Relaxed structures: LuHOSe

Films of LuHOSe with (010) faces were cut to different thicknesses. Each has the bulk's composition, and bare surfaces. Indices refer to the conventional cell of the ordered crystal (P21/m). The in-plane lattice was held at the bulk's, and all atoms relaxed.

The (010) surface of LuHOSe (P21/m), 3.9 Å film, relaxed in HSE06 (VASP):
8
Lattice="6.3764 0.0139 0 -2.3159 5.1163 0 0 0 14.9384" pbc="T T F"
H 0.724 0.385 5.372
O 0.355 0.163 6.229
Se 3.466 1.689 6.365
Lu 2.598 4.371 6.99
Lu 1.462 0.759 7.948
Se 0.595 3.441 8.573
O 3.706 4.967 8.71
H 3.337 4.745 9.567

The (010) surface of LuHOSe (P21/m), 3.9 Å film, relaxed in PBEsol (VASP):
8
Lattice="6.2978 0 0 -2.2985 5.0704 0 0 0 14.9384" pbc="T T F"
H 0.796 0.41 5.403
O 0.368 0.167 6.241
Se 3.426 1.669 6.371
Lu 2.552 4.324 6.97
Lu 1.448 0.747 7.969
Se 0.573 3.402 8.567
O 3.632 4.903 8.697
H 3.204 4.66 9.536

The (010) surface of LuHOSe (P21/m), 3.9 Å film, relaxed in r2SCAN (VASP):
8
Lattice="6.3392 0.0094 0 -2.306 5.1041 0 0 0 14.9384" pbc="T T F"
H 0.739 0.39 5.375
O 0.361 0.164 6.229
Se 3.465 1.689 6.382
Lu 2.58 4.35 6.985
Lu 1.453 0.764 7.953
Se 0.569 3.424 8.557
O 3.672 4.95 8.709
H 3.294 4.723 9.564

The (010) surface of LuHOSe (P21/m), 5.8 Å film, relaxed in HSE06 (VASP):
12
Lattice="6.3764 0.0139 0 -2.3159 5.1163 0 0 0 16.8769" pbc="T T F"
H 0.552 1.248 5.81
Se 3.171 1.85 6.254
O 0.16 0.7 6.498
Lu 2.51 4.564 6.604
Lu 1.296 0.927 8.438
H 4.032 3.468 8.438
Se 0.555 3.742 8.438
O 3.679 4.377 8.438
Lu 2.51 4.564 10.273
O 0.16 0.7 10.379
Se 3.171 1.85 10.623
H 0.552 1.248 11.067

The (010) surface of LuHOSe (P21/m), 5.8 Å film, relaxed in PBEsol (VASP):
12
Lattice="6.2978 0 0 -2.2985 5.0704 0 0 0 16.8769" pbc="T T F"
H 0.624 1.234 5.83
Se 3.12 1.838 6.286
O 0.158 0.693 6.501
Lu 2.447 4.522 6.619
Lu 1.263 0.909 8.438
H 3.935 3.393 8.438
Se 0.508 3.692 8.438
O 3.605 4.331 8.438
Lu 2.447 4.522 10.258
O 0.158 0.693 10.376
Se 3.12 1.838 10.591
H 0.624 1.234 11.047

The (010) surface of LuHOSe (P21/m), 5.8 Å film, relaxed in r2SCAN (VASP):
12
Lattice="6.3392 0.0094 0 -2.306 5.1041 0 0 0 16.8769" pbc="T T F"
H 0.554 1.246 5.807
Se 3.171 1.852 6.263
O 0.169 0.686 6.493
Lu 2.478 4.551 6.605
Lu 1.285 0.921 8.438
H 4.005 3.465 8.438
Se 0.524 3.715 8.438
O 3.64 4.374 8.438
Lu 2.478 4.551 10.272
O 0.169 0.686 10.383
Se 3.171 1.852 10.614
H 0.554 1.246 11.07

The (010) surface of LuHOSe (P21/m), 7.8 Å film, relaxed in HSE06 (VASP):
16
Lattice="6.3764 0.0139 0 -2.3159 5.1163 0 0 0 18.8153" pbc="T T F"
H 0.582 0.925 5.648
Se 3.28 1.64 6.24
O 0.247 0.408 6.386
Lu 2.595 4.305 6.712
Lu 1.417 0.733 8.24
H 4.168 3.336 8.516
Se 0.633 3.518 8.472
O 3.795 4.235 8.544
O 0.266 0.895 10.272
Se 3.427 1.612 10.343
H -0.108 1.794 10.299
Lu 2.644 4.397 10.575
Lu 1.465 0.825 12.103
O 3.814 4.722 12.429
Se 0.78 3.49 12.575
H 3.478 4.205 13.168

The (010) surface of LuHOSe (P21/m), 7.8 Å film, relaxed in PBEsol (VASP):
16
Lattice="6.2978 0 0 -2.2985 5.0704 0 0 0 18.8153" pbc="T T F"
H 0.652 0.938 5.691
Se 3.253 1.625 6.284
O 0.262 0.41 6.414
Lu 2.559 4.259 6.741
Lu 1.407 0.715 8.268
H 4.104 3.247 8.521
Se 0.607 3.469 8.488
O 3.749 4.174 8.557
O 0.25 0.896 10.258
Se 3.392 1.601 10.327
H -0.105 1.823 10.295
Lu 2.593 4.356 10.548
Lu 1.441 0.811 12.074
O 3.738 4.66 12.402
Se 0.747 3.445 12.532
H 3.348 4.132 13.125

The (010) surface of LuHOSe (P21/m), 7.8 Å film, relaxed in r2SCAN (VASP):
16
Lattice="6.3392 0.0094 0 -2.306 5.1041 0 0 0 18.8153" pbc="T T F"
H 0.592 0.929 5.65
Se 3.289 1.639 6.257
O 0.263 0.398 6.385
Lu 2.576 4.288 6.715
Lu 1.413 0.725 8.242
H 4.142 3.325 8.515
Se 0.609 3.494 8.46
O 3.764 4.226 8.547
O 0.269 0.887 10.269
H -0.109 1.789 10.3
Se 3.424 1.619 10.355
Lu 2.62 4.389 10.574
Lu 1.457 0.825 12.101
O 3.77 4.716 12.431
Se 0.744 3.474 12.559
H 3.441 4.185 13.165
